Relaxed point defects in Ag2HgGeTeS3 (Cm)

Each is one defect in a periodic cell, named by the atoms that it adds and removes. Nearby atoms may have rearranged, and its site needn't be the most stable one. Unless it was free, the lattice is the bulk crystal's, which may come from another functional.

S in place of one Ge atom (Ag12Ge5Hg6S19Te6, charge +1, atomic moments summing to 0.7 μB), loosely relaxed in r2SCAN+rVV10:
48
Lattice="8.1907 -3.9781 -5.8568 -8.4065 3.9781 -5.9677 8.2986 7.9562 0.0555" pbc="T T T"
S 1.984 2.168 -10.423
S 6.092 6.25 -10.383
Hg 5.763 3.861 -9.186
Hg 1.503 0.018 -9.114
Ge 1.743 3.933 -9.026
Ge 5.88 7.992 -9.003
S 4.098 -0.276 -7.794
S 8.15 3.946 -7.783
S -0.093 3.991 -7.781
S 4.028 7.993 -7.76
Te 3.726 3.961 -7.355
Te 7.7 0.125 -7.327
Te -4.69 4.016 -7.324
Te -0.579 8.035 -7.347
Te 11.885 3.98 -7.201
Te 7.77 7.969 -7.213
Ag 4.178 1.539 -6.017
Ag 0.325 5.71 -6.038
Ag -4.069 6.46 -6.043
Ag 8.394 -2.157 -5.93
Ag 8.429 5.548 -5.92
Ag 4.306 6.36 -5.895
Ag 0.063 10.414 -5.881
Ag 12.527 1.595 -5.82
Ag -0.02 2.394 -5.832
Ag 8.421 2.456 -5.797
Ag 4.239 9.588 -5.843
Ag 4.229 -1.686 -5.69
S -1.91 6.098 -4.99
S 2.051 1.759 -4.538
S 6.162 2.14 -4.525
S 6.267 5.699 -4.51
S 2.165 6.19 -4.481
S 2.044 9.749 -4.504
S 6.292 -2.134 -4.402
S 10.351 1.732 -4.442
S -2.13 2.1 -4.377
S 10.322 6.153 -4.405
S -2.445 3.811 -3.151
Hg 1.676 3.944 -3.167
Ge 5.917 3.92 -3.171
Ge 1.828 0.002 -3.127
Ge 1.823 7.962 -3.131
Hg 5.905 0.026 -2.988
Hg 10.069 3.921 -2.977
Hg 5.901 7.697 -2.911
S 4.059 4.062 -1.976
S -0.016 0.07 -1.876

Te in place of one Ag atom (Ag11Ge6Hg6S18Te7, charge +3), relaxed in r2SCAN+rVV10:
48
Lattice="8.1907 -3.9781 -5.8568 -8.4065 3.9781 -5.9677 8.2986 7.9562 0.0555" pbc="T T T"
S 6.113 6.187 -10.46
S 2.027 2.226 -10.214
Hg 5.688 4.023 -9.057
Ge 5.997 7.942 -9.062
Ge 1.675 4.083 -8.969
Hg 1.766 -0.085 -8.774
S 4.097 8.13 -7.896
S 8.065 3.763 -7.811
S 4.104 -0.06 -7.653
S -0.182 3.973 -7.747
Te -4.877 3.94 -7.31
Te 3.62 4.098 -7.272
Te -0.479 7.901 -7.34
Te 7.863 0.056 -7.232
Te 11.826 3.999 -7.241
Te 7.797 7.879 -7.214
Te 8.637 -2.67 -6.091
Ag 4.251 1.743 -5.953
Ag 8.392 5.431 -5.981
Ag 4.231 6.522 -5.967
Ag 0.058 10.285 -6.048
Ag 0.099 2.315 -5.924
Ag -4.093 6.372 -5.913
Ag 4.452 -1.689 -5.776
Ag 12.499 1.649 -5.843
Ag 0.067 5.543 -5.817
Ag 4.181 9.518 -5.823
Ag 8.369 2.46 -5.723
S 6.213 5.755 -4.555
S 10.413 6.144 -4.618
S 2.08 1.808 -4.527
S -2.077 2.199 -4.546
S -2.114 5.738 -4.507
S 2.09 6.186 -4.54
S 1.986 9.755 -4.487
S 6.445 -2.119 -4.444
S 10.366 1.811 -4.428
S 6.177 2.225 -4.444
Ge 1.822 -0.055 -3.332
Hg 5.531 7.93 -3.329
Ge -2.348 3.945 -3.178
Ge 1.745 7.934 -3.158
Hg 1.85 4.028 -3.131
Ge 5.987 4.046 -3.115
Hg 10.066 4.046 -3.073
Hg 5.861 0.3 -2.792
S 8.138 7.753 -2.172
S 4.152 3.976 -1.841

Te in place of one Ag atom (Ag11Ge6Hg6S18Te7, charge +1), relaxed in r2SCAN+rVV10:
48
Lattice="8.1907 -3.9781 -5.8568 -8.4065 3.9781 -5.9677 8.2986 7.9562 0.0555" pbc="T T T"
S 6.068 6.221 -10.412
S 2.288 2.139 -9.937
Ge 1.734 4.119 -8.97
Ge 5.894 7.994 -9.04
Hg 5.772 4.07 -8.949
Hg 1.641 -0.436 -8.609
S 3.977 8.05 -7.899
S -0.148 4.042 -7.796
S 4.019 -0.021 -7.725
S 8.14 3.873 -7.739
Te 7.661 -0.22 -7.352
Te -4.846 3.935 -7.34
Te -0.531 8.024 -7.333
Te 11.936 3.99 -7.25
Te 3.644 4.13 -7.232
Te 7.67 7.967 -7.16
Ag 4.282 1.719 -5.967
Ag 8.273 2.106 -5.956
Ag -4.069 6.444 -5.958
Te 9.25 -2.625 -5.897
Ag 4.533 -1.614 -5.87
Ag 0.108 2.443 -5.908
Ag 8.411 5.519 -5.877
Ag 0.049 5.653 -5.889
Ag 4.25 6.537 -5.881
Ag 4.126 9.496 -5.897
Ag 0.024 10.425 -5.93
Ag 12.481 1.604 -5.844
S -2.174 2.295 -4.668
S 2.105 1.782 -4.584
S 10.473 6.155 -4.604
S 10.296 1.801 -4.499
S 6.216 5.747 -4.514
S -2.133 5.844 -4.543
S 2.069 6.125 -4.506
S 1.988 9.649 -4.472
S 6.431 -2.12 -4.412
S 6.19 2.205 -4.444
Ge 1.769 -0.041 -3.34
Hg 5.72 8.043 -3.283
Ge -2.409 4.036 -3.247
Hg 9.941 4.031 -3.152
Hg 1.653 3.958 -3.137
Ge 5.948 4.009 -3.109
Ge 1.803 7.865 -3.111
Hg 5.847 0.064 -3.042
S 8.194 7.926 -2.129
S 4.064 3.979 -1.914

Te in place of one Ag atom (Ag11Ge6Hg6S18Te7, charge +2, atomic moments summing to 0.7 μB), loosely relaxed in r2SCAN+rVV10:
48
Lattice="8.1907 -3.9781 -5.8568 -8.4065 3.9781 -5.9677 8.2986 7.9562 0.0555" pbc="T T T"
S 6.107 6.285 -10.435
S 2.05 2.24 -10.237
Ge 1.724 4.064 -8.953
Hg 5.728 4.137 -9.027
Ge 5.879 8.027 -9.012
Hg 1.656 0.014 -8.831
S 8.08 3.767 -7.786
S -0.144 4.014 -7.764
S 3.994 8.069 -7.811
S 4.055 -0.043 -7.709
Te 7.862 0.026 -7.261
Te -4.818 3.987 -7.322
Te 11.853 3.967 -7.254
Te -0.534 7.916 -7.298
Te 3.663 4.063 -7.246
Te 7.728 7.9 -7.2
Ag 0.138 2.338 -5.962
Ag 8.369 5.448 -5.966
Ag 0.097 10.301 -6.041
Ag 4.414 -1.681 -5.872
Ag 4.305 1.683 -5.941
Ag -4.015 6.408 -5.854
Ag 4.248 6.49 -5.903
Ag 12.535 1.621 -5.82
Ag 0.079 5.546 -5.827
Ag 4.175 9.563 -5.835
Ag 8.352 2.442 -5.684
S 2.103 1.789 -4.554
S -2.067 2.212 -4.569
S 10.407 6.094 -4.614
S 6.222 5.721 -4.516
S -2.06 5.762 -4.452
S 2.082 6.207 -4.53
S 1.988 9.782 -4.456
S 6.281 -2.066 -4.357
S 10.385 1.801 -4.418
S 6.187 2.173 -4.389
Ge 1.881 -0.087 -3.355
Hg 5.541 7.948 -3.356
Ge -2.366 3.945 -3.182
Hg 1.84 4.019 -3.17
Ge 5.963 3.998 -3.09
Ge 1.749 7.953 -3.139
Hg 10 4.008 -3.047
Hg 5.853 0.031 -2.93
S 8.184 7.746 -2.218
S 4.121 3.953 -1.828
Te 0.563 1.339 -0.449

Te in place of one Ge atom (Ag12Ge5Hg6S18Te7, charge +2), loosely relaxed in r2SCAN+rVV10:
48
Lattice="8.1907 -3.9781 -5.8568 -8.4065 3.9781 -5.9677 8.2986 7.9562 0.0555" pbc="T T T"
S 2.064 2.127 -10.375
S 6.074 6.246 -10.434
Te 5.647 0.202 -9.108
Ge 1.807 3.946 -9.068
Hg 5.858 3.995 -9.117
Ge 5.862 7.962 -9.004
Hg 1.551 0.022 -8.886
S 8.188 3.926 -7.767
S -0.045 3.996 -7.84
S 3.97 7.973 -7.819
S 3.836 -0.436 -7.525
Te 7.723 -0.004 -7.251
Te -4.674 3.968 -7.319
Te 3.77 3.971 -7.344
Te 11.978 3.986 -7.254
Te -0.627 8.083 -7.329
Te 7.684 7.905 -7.166
Ag 4.159 1.521 -6.071
Ag 0.381 5.737 -6.144
Ag -4.005 6.395 -6.066
Ag 0.171 2.354 -5.981
Ag 12.524 1.584 -5.901
Ag 8.389 5.484 -5.863
Ag 4.296 6.424 -5.91
Ag 0.074 10.46 -5.879
Ag 8.481 -2.352 -5.807
Ag 8.354 2.367 -5.791
Ag 4.159 9.478 -5.844
Ag 4.202 -1.816 -5.513
S -1.847 6.079 -4.946
S -2.062 2.226 -4.654
S 2.088 1.786 -4.504
S 10.379 1.754 -4.471
S 6.12 2.17 -4.513
S 6.228 5.736 -4.483
S 2.148 6.191 -4.49
S 2.032 9.782 -4.483
S 6.334 -2.159 -4.376
S 10.264 6.143 -4.355
Hg 1.631 3.985 -3.195
Ge 5.88 3.95 -3.167
Ge 1.833 7.982 -3.151
Ge 1.825 0.024 -3.118
Hg 5.926 7.955 -3.118
Hg 5.912 0.053 -3.008
Hg 9.981 3.856 -2.989
S -0.031 0.079 -1.889
S 4.013 4.01 -1.942

Te in place of one Ge atom (Ag12Ge5Hg6S18Te7, charge +1, atomic moments summing to 0.7 μB), loosely relaxed in r2SCAN+rVV10:
48
Lattice="8.1907 -3.9781 -5.8568 -8.4065 3.9781 -5.9677 8.2986 7.9562 0.0555" pbc="T T T"
S 2.05 2.124 -10.384
S 6.101 6.258 -10.449
Ge 1.788 3.942 -9.079
Hg 5.838 4.011 -9.128
Ge 5.862 7.973 -9.021
Hg 1.594 0.001 -8.86
S 3.971 7.972 -7.85
S 8.177 3.937 -7.789
S -0.062 3.976 -7.848
S 3.789 -0.292 -7.421
Te 3.739 4.007 -7.374
Te 7.67 -0.011 -7.267
Te -4.702 3.96 -7.325
Te 11.949 3.958 -7.264
Te -0.593 8.073 -7.347
Te 7.686 7.882 -7.194
Ag 0.375 5.707 -6.141
Ag 4.181 1.644 -5.97
Ag 0.185 2.32 -6.003
Ag -3.989 6.365 -6.005
Ag 12.538 1.576 -5.871
Ag 8.389 5.469 -5.857
Ag 4.268 6.42 -5.916
Ag 4.205 9.493 -5.872
Ag 0.113 10.452 -5.897
Ag 8.466 -2.366 -5.799
Ag 8.361 2.365 -5.833
Ag 4.223 -1.855 -5.54
S -1.824 6.054 -4.883
S -2.02 2.135 -4.687
S 10.368 1.739 -4.495
S 2.075 1.812 -4.476
S 6.168 2.18 -4.494
S 6.21 5.737 -4.505
S 2.136 6.185 -4.485
S 2.06 9.778 -4.492
S 6.33 -2.138 -4.371
S 10.272 6.165 -4.385
Te -2.619 4.123 -3.28
Ge 5.903 3.97 -3.155
Ge 1.84 7.983 -3.152
Ge 1.812 0.026 -3.123
Hg 1.652 4.008 -3.125
Hg 5.899 7.948 -3.11
Hg 5.889 0.081 -2.988
Hg 9.989 3.874 -3.032
S -0.047 0.086 -1.902
S 4.05 3.98 -1.926

Ag in place of one S atom (Ag13Ge6Hg6S17Te6, charge +1), loosely relaxed in r2SCAN+rVV10:
48
Lattice="8.1907 -3.9781 -5.8568 -8.4065 3.9781 -5.9677 8.2986 7.9562 0.0555" pbc="T T T"
S 1.955 2.438 -10.738
S 6.134 6.175 -10.393
Hg 1.366 0.657 -9.173
Ge 1.807 4.092 -9.156
Ge 5.499 -0.014 -9.067
Hg 5.884 3.91 -9.138
Ge 5.86 7.908 -8.986
Ag 3.414 -1.163 -8.273
S -0.049 4.036 -7.935
S 8.231 3.843 -7.848
S 4.068 7.809 -7.676
Te 3.713 3.549 -7.458
Te 12.055 4.02 -7.383
Te 7.473 -0.001 -7.264
Te -4.699 3.955 -7.35
Te 7.86 7.828 -7.293
Te -0.507 7.998 -7.21
Ag 0.083 2.365 -6.121
Ag 4.231 5.861 -6.053
Ag -3.879 6.396 -6.105
Ag 8.24 -2.338 -5.953
Ag 8.558 2.232 -5.954
Ag 12.601 1.556 -5.865
Ag 8.369 5.376 -5.906
Ag 0.129 5.51 -5.913
Ag 4.334 9.535 -5.915
Ag 0.197 10.412 -5.76
Ag 4.143 -1.826 -5.662
Ag 4.152 1.893 -5.172
S -1.983 2.269 -4.632
S -2.066 5.672 -4.609
S 6.234 5.762 -4.534
S 2.132 6.035 -4.521
S 6.222 -2.191 -4.364
S 1.869 1.812 -4.439
S 10.488 1.947 -4.434
S 6.405 2.264 -4.432
S 10.255 6.182 -4.439
S 2.17 9.726 -4.444
Hg 6.004 8.056 -3.328
Ge 1.876 7.858 -3.236
Ge 1.776 -0.006 -3.106
Ge 6.054 4.053 -3.077
Hg 5.901 0.097 -3.005
Hg 1.495 4.035 -2.978
Hg 10.09 4.048 -2.869
S 4.114 4.04 -1.973
S 8.235 7.863 -1.82

Ag in place of one S atom (Ag13Ge6Hg6S17Te6, charge -1), relaxed in r2SCAN+rVV10:
48
Lattice="8.1907 -3.9781 -5.8568 -8.4065 3.9781 -5.9677 8.2986 7.9562 0.0555" pbc="T T T"
Ag 2.269 2.056 -11.179
S 5.983 6.216 -10.243
Hg 0.968 0.201 -9.66
Ge 1.832 3.905 -9.451
Ge 5.778 8.003 -8.867
Hg -2.486 4.032 -8.714
Hg 5.835 4.06 -8.704
S 3.969 0.046 -7.989
S 0.006 4.002 -7.995
S 8.222 3.915 -7.66
S 3.939 8.107 -7.621
Te 3.484 4 -7.368
Te 11.976 4.106 -7.292
Te -0.556 7.926 -7.307
Te -4.824 4.065 -7.169
Te 7.743 7.905 -7.187
Te 7.815 -0.126 -7.12
Ag -3.228 6.26 -6.184
Ag 0.205 2.398 -6.088
Ag 4.223 1.597 -6.038
Ag 0.226 5.456 -5.975
Ag 8.034 -2.628 -5.867
Ag 4.271 -1.357 -5.939
Ag 12.511 1.789 -5.882
Ag 4.162 6.334 -5.892
Ag -0.129 10.347 -5.883
Ag 8.513 5.541 -5.784
Ag 8.301 2.297 -5.742
Ag 4.205 9.612 -5.576
S -1.952 2.294 -4.584
S 6.216 5.701 -4.563
S 2.09 1.815 -4.498
S 10.395 1.994 -4.465
S 1.919 9.522 -4.536
S 6.102 2.152 -4.433
S 2.103 5.972 -4.389
S 10.458 6.225 -4.402
S 6.043 -2.135 -4.32
S -1.788 5.81 -4.301
Hg 5.802 7.971 -3.285
Ge 1.778 0.048 -3.162
Ge -2.258 3.959 -3.098
Ge 5.977 3.98 -3.149
Ge 1.83 7.831 -3.135
Hg 10.064 4.023 -2.952
Hg 1.794 3.859 -2.921
S 8.16 7.823 -2.033
S 4.203 3.978 -1.773

Ag in place of one S atom (Ag13Ge6Hg6S17Te6, charge -3), relaxed in r2SCAN+rVV10:
48
Lattice="8.1907 -3.9781 -5.8568 -8.4065 3.9781 -5.9677 8.2986 7.9562 0.0555" pbc="T T T"
Ag 2.176 2.387 -11.392
S 5.888 6.177 -10.277
Hg 1.506 0.382 -9.641
Ge 1.829 3.861 -9.257
Ge 5.876 7.969 -8.893
Hg 5.738 3.959 -8.816
Hg 1.788 7.988 -8.706
Ge 5.873 0.079 -8.603
S 3.691 -0.011 -7.891
S -0.06 4.064 -7.869
S 8.191 3.825 -7.708
S 4.103 8.168 -7.551
Te 11.987 3.985 -7.301
Te -4.764 4.233 -7.27
Te -0.592 7.855 -7.346
Te 7.91 7.862 -7.343
Te 3.53 4.079 -7.207
Te 8.555 -0.241 -6.735
Ag -3.339 6.742 -6.276
Ag 4.198 1.592 -6.026
Ag -0.187 2.347 -6.045
Ag 4.264 -1.446 -5.946
Ag 12.316 1.553 -5.903
Ag 8.646 5.501 -5.888
Ag 8.137 -2.858 -5.794
Ag 4.287 6.387 -5.823
Ag -0.162 10.166 -5.804
Ag 8.464 2.368 -5.713
Ag -0.04 5.393 -5.729
Ag 4.071 9.9 -5.663
S 1.935 1.654 -4.649
S 6.183 2.161 -4.571
S 6.369 5.781 -4.61
S -2.15 2.342 -4.458
S 2.062 5.997 -4.51
S 1.891 9.523 -4.487
S 6.123 -2.188 -4.383
S -2.204 5.833 -4.408
S 10.452 2.002 -4.253
S 10.494 6.126 -4.337
Hg 1.562 3.776 -3.269
Ge 6.048 4.004 -3.295
Hg 5.842 8.06 -3.296
Ge 1.78 -0.017 -3.157
Ge 1.823 7.788 -3.139
Hg 5.943 0.034 -2.865
S 4.154 4.068 -2.144
S 8.188 7.697 -1.987

Ag in place of one S atom (Ag13Ge6Hg6S17Te6, charge -2, atomic moments summing to 0.6 μB), loosely relaxed in r2SCAN+rVV10:
48
Lattice="8.1907 -3.9781 -5.8568 -8.4065 3.9781 -5.9677 8.2986 7.9562 0.0555" pbc="T T T"
Ag 2.063 2.386 -11.458
S 5.953 6.194 -10.249
Hg 1.329 0.353 -9.705
Ge 1.795 3.919 -9.399
Ge 5.87 7.987 -8.868
Ge 5.912 -0.023 -8.812
Hg 5.789 4.014 -8.736
S -0.049 4.039 -7.953
S 3.856 0.016 -7.938
S 8.214 3.876 -7.681
S 4.064 8.115 -7.567
Te 3.47 4.004 -7.315
Te 11.987 4.02 -7.267
Te -0.589 7.851 -7.3
Te 7.905 7.861 -7.289
Te -4.8 4.23 -7.199
Te 8.112 -0.235 -6.939
Ag -0.038 2.37 -6.085
Ag -3.321 6.671 -6.088
Ag 4.177 1.584 -6.015
Ag 4.253 -1.436 -5.946
Ag 12.432 1.617 -5.852
Ag 4.27 6.298 -5.883
Ag 8.014 -2.83 -5.836
Ag 8.375 2.296 -5.751
Ag 0.141 5.378 -5.845
Ag 8.591 5.526 -5.828
Ag -0.118 10.214 -5.823
Ag 4.119 9.822 -5.685
S 1.983 1.734 -4.568
S 6.315 5.74 -4.578
S 6.13 2.172 -4.518
S -2.065 2.262 -4.522
S 2.122 6.003 -4.455
S 1.93 9.549 -4.484
S 10.41 2.041 -4.368
S 6.081 -2.16 -4.335
S -1.937 5.805 -4.329
S 10.491 6.172 -4.346
Hg 5.818 7.983 -3.261
Ge 6.02 3.987 -3.216
Ge 1.787 0.012 -3.142
Hg 1.685 3.84 -3.122
Ge 1.842 7.822 -3.125
Hg 5.901 0.079 -2.819
Hg 10.147 4.032 -2.798
S 4.166 4.038 -1.965
S 8.179 7.699 -2.004

Ag in place of one Te atom (Ag13Ge6Hg6S18Te5, charge +1), relaxed in r2SCAN+rVV10:
48
Lattice="8.1907 -3.9781 -5.8568 -8.4065 3.9781 -5.9677 8.2986 7.9562 0.0555" pbc="T T T"
S 1.904 2.208 -10.455
S 6.008 6.198 -10.403
Hg 2.007 0.007 -9.186
Ge 1.665 3.95 -9.031
Hg 5.691 4.036 -9.014
Ge 6.087 7.947 -8.943
S -0.207 3.742 -7.824
S 8.106 4.211 -7.787
S 4.163 7.959 -7.754
S 4.13 -0.031 -7.73
Te -4.71 4.026 -7.369
Te -0.463 7.96 -7.378
Te 7.847 0.021 -7.314
Te 3.561 3.95 -7.28
Te 11.862 3.937 -7.252
Ag 8.031 7.959 -7.321
Ag -0.035 5.517 -6.08
Ag 8.338 2.466 -6.013
Ag 4.187 -1.688 -5.855
Ag 4.122 6.344 -5.862
Ag -4.061 6.385 -5.936
Ag 4.202 9.623 -5.917
Ag -0.041 10.331 -5.877
Ag 8.294 -2.37 -5.843
Ag 4.282 1.609 -5.846
Ag 12.396 1.551 -5.793
Ag 0.076 2.389 -5.809
Ag 8.374 5.562 -5.77
S 2.053 1.747 -4.551
S 1.919 6.222 -4.559
S 2.001 9.743 -4.551
S 6.177 -2.22 -4.468
S -2.112 2.151 -4.548
S 6.27 2.183 -4.49
S -2.085 5.786 -4.532
S 6.173 5.796 -4.534
S 10.325 6.183 -4.452
S 10.239 1.748 -4.447
Ge -2.247 3.976 -3.212
Ge 6.042 3.989 -3.169
Ge 1.779 7.979 -3.154
Ge 1.79 0.003 -3.138
Hg 5.823 -0.03 -3.134
Hg 1.845 4.011 -3.133
Hg 10.235 3.936 -2.959
Hg 5.887 7.929 -3.008
S 4.189 3.981 -1.923
S 8.247 7.96 -1.846

Ag in place of one Te atom (Ag13Ge6Hg6S18Te5, charge -1), loosely relaxed in r2SCAN+rVV10:
48
Lattice="8.1907 -3.9781 -5.8568 -8.4065 3.9781 -5.9677 8.2986 7.9562 0.0555" pbc="T T T"
S 6.006 6.219 -10.436
S 1.961 2.025 -10.227
Ge 1.701 3.885 -9.087
Hg 5.726 4.034 -9.093
Ge 5.903 7.972 -8.895
S 4.064 -0.043 -8.043
S -0.147 3.837 -7.807
S 8.152 4.154 -7.819
S 3.847 7.975 -7.848
Hg 1.159 0.01 -7.728
Te 7.885 -0.106 -7.354
Te -0.601 8.104 -7.38
Te 11.864 3.93 -7.257
Te -4.609 4.007 -7.349
Te 3.612 3.987 -7.307
Ag 6.832 7.975 -6.517
Ag 4.216 -1.536 -6.069
Ag 4.272 1.498 -6.089
Ag 8.282 2.366 -6.075
Ag 0.059 5.681 -6.124
Ag 0.237 2.248 -5.937
Ag 8.522 5.688 -5.912
Ag 4.317 6.431 -5.94
Ag 4.215 9.505 -5.863
Ag 12.443 1.514 -5.848
Ag -4.19 6.405 -5.847
Ag 8.41 -2.422 -5.673
Ag 0.124 10.404 -5.708
S 6.104 -2.234 -4.556
S -1.985 2.082 -4.596
S 6.199 2.187 -4.563
S -2.03 5.761 -4.607
S 2.021 6.257 -4.619
S 10.224 1.696 -4.51
S 2.185 1.774 -4.488
S 6.27 5.863 -4.519
S 10.424 6.166 -4.403
S 2.119 9.897 -4.378
Ge -2.218 3.97 -3.252
Hg 5.883 -0.096 -3.172
Ge 5.978 3.974 -3.226
Hg 1.815 4.114 -3.205
Ge 1.824 8.052 -3.232
Ge 1.888 -0.001 -3.129
Hg 9.998 3.821 -3.013
Hg 5.985 7.997 -2.842
S 4.141 3.947 -1.975
S 0.064 0 -1.83

Ag in place of one Te atom (Ag13Ge6Hg6S18Te5, charge -3), loosely relaxed in r2SCAN+rVV10:
48
Lattice="8.1907 -3.9781 -5.8568 -8.4065 3.9781 -5.9677 8.2986 7.9562 0.0555" pbc="T T T"
S 6.039 6.205 -10.459
S 1.887 2.04 -10.232
Ge 1.714 3.925 -9.095
Hg 5.84 4.154 -8.963
Ge 5.872 8 -8.98
S 4.07 -0.007 -8.101
Hg 1.232 0.227 -7.971
S 3.8 7.91 -7.992
S -0.113 3.856 -7.789
S 8.272 4.095 -7.73
Te -0.791 8.045 -7.465
Te 7.801 -0.122 -7.304
Te -4.578 3.872 -7.332
Te 3.647 3.943 -7.317
Te 12.042 3.943 -7.329
Ag 7.025 8.051 -6.785
Ag 4.248 -1.489 -6.124
Ag 4.346 1.439 -6.076
Ag 0.081 5.726 -6.123
Ag 8.837 5.911 -6.128
Ag 12.45 1.571 -5.886
Ag 0.296 2.324 -5.867
Ag 8.193 2.326 -5.95
Ag 4.161 6.392 -5.948
Ag 4.175 9.363 -5.924
Ag 0.135 10.237 -5.858
Ag 8.414 -2.488 -5.764
Ag -4.119 6.073 -5.613
S 6.502 6.403 -5.072
S -2.014 2.239 -4.694
S 6.116 -2.254 -4.634
S 10.248 1.708 -4.505
S 2.232 1.8 -4.462
S 6.146 2.065 -4.458
S -1.929 5.876 -4.493
S 2.031 6.125 -4.522
S 10.541 6.179 -4.405
S 2.104 9.791 -4.425
Ge 5.595 4.125 -3.36
Ge -2.189 4.003 -3.29
Hg 5.914 -0.113 -3.184
Ge 1.894 7.973 -3.217
Ge 1.944 0.006 -3.144
Hg 6.019 7.907 -3.149
Hg 9.86 3.891 -2.982
Hg 1.931 4.05 -2.877
S 0.085 -0.036 -1.91
S 4.068 3.653 -1.618

Hg in place of one S atom (Ag12Ge6Hg7S17Te6, charge +2), loosely relaxed in r2SCAN+rVV10:
48
Lattice="8.1907 -3.9781 -5.8568 -8.4065 3.9781 -5.9677 8.2986 7.9562 0.0555" pbc="T T T"
S 1.99 2.201 -10.521
S 6.075 6.187 -10.426
Hg 1.345 0.038 -9.322
Ge 1.763 3.959 -9.113
Hg 5.933 3.959 -9.072
Ge 5.832 7.927 -9.028
S 8.23 3.919 -7.8
S -0.05 4.025 -7.836
S 3.993 7.876 -7.787
Hg 3.843 0.01 -7.691
Te 3.746 3.792 -7.422
Te -4.701 3.96 -7.354
Te 7.693 0.018 -7.279
Te 12.005 4.176 -7.315
Te 7.767 7.884 -7.302
Te -0.554 8.034 -7.274
Ag 0.108 2.303 -6.08
Ag 0.267 5.686 -5.992
Ag 4.196 6.175 -5.978
Ag -4.007 6.329 -6.002
Ag 4.277 9.531 -5.958
Ag 12.521 1.78 -5.928
Ag 8.45 2.334 -5.854
Ag 8.267 5.494 -5.9
Ag 8.342 -2.315 -5.85
Ag 0.096 10.397 -5.823
Ag 4.074 -1.819 -5.464
Ag 4.118 1.867 -5.48
S -2.022 2.161 -4.663
S -1.977 5.76 -4.703
S 2.134 9.759 -4.569
S 10.416 1.796 -4.451
S 6.163 5.76 -4.503
S 2.137 6.161 -4.463
S 6.236 -2.174 -4.405
S 1.903 1.793 -4.446
S 6.29 2.213 -4.426
S 10.151 6.157 -4.396
Ge -2.176 3.975 -3.383
Ge 1.876 7.989 -3.182
Ge 1.77 -0.011 -3.1
Ge 5.988 4.018 -3.099
Hg 5.99 7.948 -3.114
Hg 5.937 0.045 -2.968
Hg 10.012 3.894 -2.957
Hg 1.781 4.013 -2.983
S 4.134 4.031 -1.855
S -0.059 0.014 -1.848

Hg in place of one S atom (Ag12Ge6Hg7S17Te6, charge -2), relaxed in r2SCAN+rVV10:
48
Lattice="8.1907 -3.9781 -5.8568 -8.4065 3.9781 -5.9677 8.2986 7.9562 0.0555" pbc="T T T"
S 6.084 6.202 -10.273
Hg 1.204 0.598 -9.806
Ge 1.689 3.751 -9.105
Ge 5.65 0.069 -9.046
Ge 5.88 7.973 -8.86
Hg -2.358 4.056 -8.703
Hg 5.768 4.123 -8.74
S 3.74 0.033 -7.963
S 8.211 3.823 -7.666
S 4.009 7.879 -7.671
S -0.07 4.154 -7.616
Te 7.515 -0.071 -7.266
Te -4.733 3.752 -7.317
Te -0.424 8.072 -7.306
Te 3.558 3.988 -7.186
Te 12.035 3.961 -7.22
Te 7.855 7.927 -7.238
Ag -3.52 6.066 -6.401
Ag 7.834 -2.629 -6.015
Ag 4.306 -1.445 -6.005
Ag 4.309 1.551 -5.994
Ag 0.168 2.324 -5.94
Ag 8.545 5.538 -5.907
Hg 10.329 -1.22 -5.834
Ag 12.511 1.577 -5.763
Ag 8.478 2.194 -5.774
Ag 0.076 5.777 -5.722
Ag 4.207 6.289 -5.724
Ag 0.106 10.446 -5.737
Ag 4.189 9.321 -5.648
S -2.103 2.351 -4.616
S 6.349 5.741 -4.566
S 2.138 1.821 -4.463
S 10.464 6.201 -4.481
S 6.253 2.119 -4.439
S -2.152 5.908 -4.404
S 2.046 9.568 -4.383
S 6.07 -2.14 -4.303
S 10.415 1.834 -4.307
S 2.086 5.969 -4.3
Hg 5.837 8.031 -3.264
Ge 1.839 0.007 -3.193
Ge 6.144 3.992 -3.184
Hg 10.123 4.001 -3.053
Ge 1.869 7.834 -3.06
Hg 1.717 3.821 -2.823
S 8.222 7.777 -2.047
S 4.312 4.016 -1.931

Hg in place of one S atom (Ag12Ge6Hg7S17Te6, charge +1, atomic moments summing to 0.7 μB), loosely relaxed in r2SCAN+rVV10:
48
Lattice="8.1907 -3.9781 -5.8568 -8.4065 3.9781 -5.9677 8.2986 7.9562 0.0555" pbc="T T T"
S 2.014 2.205 -10.539
S 6.086 6.177 -10.417
Hg 1.362 0.039 -9.349
Hg 5.921 3.882 -9.142
Ge 1.796 3.957 -9.118
Ge 5.847 7.918 -9.017
S -0.028 4.027 -7.856
S 8.233 3.918 -7.822
S 3.997 7.883 -7.79
Hg 3.703 0.008 -7.534
Te 3.772 3.802 -7.421
Te -4.709 3.959 -7.351
Te 7.572 0.028 -7.283
Te 12.027 4.149 -7.304
Te 7.794 7.878 -7.312
Te -0.552 8.032 -7.265
Ag 0.171 2.31 -6.107
Ag 0.306 5.659 -5.995
Ag 4.215 6.186 -5.975
Ag -3.968 6.34 -6.023
Ag 4.328 9.532 -5.959
Ag 8.346 -2.284 -5.875
Ag 12.535 1.743 -5.924
Ag 8.438 2.323 -5.879
Ag 8.272 5.47 -5.897
Ag 0.106 10.406 -5.818
Ag 4.091 -1.817 -5.433
Ag 4.131 1.851 -5.443
S -1.968 2.168 -4.706
S -1.943 5.744 -4.744
S 2.159 9.747 -4.578
S 10.42 1.794 -4.462
S 6.178 5.775 -4.486
S 6.257 -2.181 -4.388
S 1.909 1.828 -4.402
S 6.306 2.225 -4.409
S 10.15 6.149 -4.381
S 2.162 6.157 -4.447
Ge -2.404 3.972 -3.394
Ge 1.897 7.989 -3.173
Hg 5.978 8.03 -3.172
Ge 1.759 -0.002 -3.1
Ge 5.983 4.03 -3.088
Hg 5.934 0.048 -2.967
Hg 10.012 3.887 -2.957
Hg 1.671 4.051 -2.932
S 4.107 4.024 -1.883
S -0.069 0.017 -1.848
